Relaxed structures: Si/Si0.75Ge0.25 on Ge(110)

Each layer is strained to the substrate's lattice, and an alloy is one quasirandom cell.

A superlattice of the two layers (Ge16Si112), relaxed in r2SCAN:
128
Lattice="7.9903 0 0 0 11.3 0 0 0 30.4256" pbc="T T T"
Si 1.989 4.26 0.945
Si 1.992 9.898 0.949
Si 6 9.905 0.949
Si 0.005 11.29 0.942
Si 6.001 4.28 0.968
Si 3.992 5.625 0.968
Si 0.003 5.657 0.955
Si 3.992 11.259 0.973
Si 0.001 1.432 2.833
Si 3.995 1.431 2.836
Si 1.995 2.811 2.831
Si 5.995 2.813 2.836
Si 0.001 7.084 2.848
Si 3.994 7.082 2.841
Si 1.995 8.459 2.839
Si 5.995 8.46 2.837
Si 1.998 4.254 4.722
Si 5.992 4.253 4.729
Si 0 5.633 4.728
Si 3.995 5.637 4.728
Si 1.999 9.908 4.724
Si 5.991 9.907 4.723
Si -0.001 11.287 4.722
Si 3.996 11.291 4.728
Si 0 1.429 6.614
Si 3.995 1.43 6.618
Si 1.998 2.811 6.611
Si 5.992 2.811 6.618
Si 0 7.081 6.613
Si 3.995 7.081 6.614
Si 1.997 8.463 6.614
Si 5.993 8.463 6.612
Si 1.997 4.256 8.498
Si 5.993 4.256 8.506
Si 0 5.637 8.499
Si 3.995 5.636 8.501
Si 1.997 9.905 8.507
Si 5.992 9.905 8.503
Si 0 11.288 8.506
Si 3.995 11.288 8.507
Si 0 1.435 10.395
Si 3.994 1.435 10.395
Si 1.997 2.817 10.39
Si 5.992 2.816 10.398
Si 0 7.077 10.388
Si 3.995 7.076 10.39
Si 1.997 8.458 10.395
Si 5.992 8.456 10.388
Si 1.997 4.256 12.283
Si 5.993 4.256 12.293
Si 3.996 5.639 12.283
Si 7.989 5.639 12.28
Si 1.997 9.907 12.282
Si 5.992 9.908 12.267
Si 3.997 11.282 12.275
Si 7.988 11.281 12.277
Si 1.997 2.773 14.14
Si 7.985 7.105 14.147
Si 3.997 1.415 14.167
Si 7.988 1.412 14.173
Si 5.993 2.796 14.175
Si 4 7.106 14.151
Si 1.997 8.474 14.178
Si 5.993 8.483 14.162
Ge 1.998 4.197 16.08
Si 5.991 4.202 16.084
Ge 4.02 5.645 16.074
Ge 7.965 5.643 16.07
Si 2 9.904 16.083
Si 5.99 9.925 16.055
Si 0.003 11.289 16.083
Si 3.992 11.291 16.072
Si 3.998 1.401 17.991
Si 7.987 1.412 17.998
Si 2 2.765 18.021
Si 5.99 2.789 17.991
Si 0.024 7.101 17.98
Si 3.97 7.076 18.01
Si 1.999 8.471 17.987
Ge 5.991 8.476 17.995
Si 2.016 4.219 19.899
Si 5.974 4.25 19.864
Ge 0.008 5.643 19.893
Si 3.987 5.614 19.874
Si 1.989 9.898 19.89
Si 6.001 9.93 19.919
Si 0.004 11.285 19.897
Si 3.992 11.255 19.874
Si 0.027 1.395 21.806
Ge 3.967 1.39 21.808
Si 1.975 2.792 21.789
Ge 6.017 2.815 21.806
Ge 4 7.103 21.784
Si 7.986 7.122 21.811
Si 1.974 8.498 21.812
Si 6.017 8.508 21.809
Ge 1.988 4.2 23.738
Ge 7.968 5.666 23.739
Si 1.994 9.898 23.738
Si 5.997 9.925 23.714
Si 0.008 11.292 23.733
Si 6 4.225 23.759
Ge 4.016 5.633 23.756
Si 3.989 11.262 23.751
Si 3.999 1.398 25.645
Si 7.988 1.409 25.649
Si 5.993 2.786 25.643
Si 1.997 8.472 25.645
Si 1.998 2.76 25.676
Si 0.026 7.108 25.655
Si 3.969 7.083 25.675
Ge 5.994 8.48 25.658
Si 5.973 4.249 27.513
Si 3.987 5.614 27.532
Si 1.991 9.9 27.546
Si 3.99 11.264 27.539
Si 2.017 4.217 27.552
Ge 0.009 5.638 27.556
Si 6 9.93 27.588
Si 0.006 11.291 27.556
Si 0.03 1.414 29.46
Ge 3.965 1.407 29.471
Si 1.976 2.83 29.473
Ge 6.016 2.83 29.461
Si 0.001 7.099 29.49
Ge 3.995 7.079 29.462
Si 1.975 8.488 29.461
Si 6.016 8.488 29.471
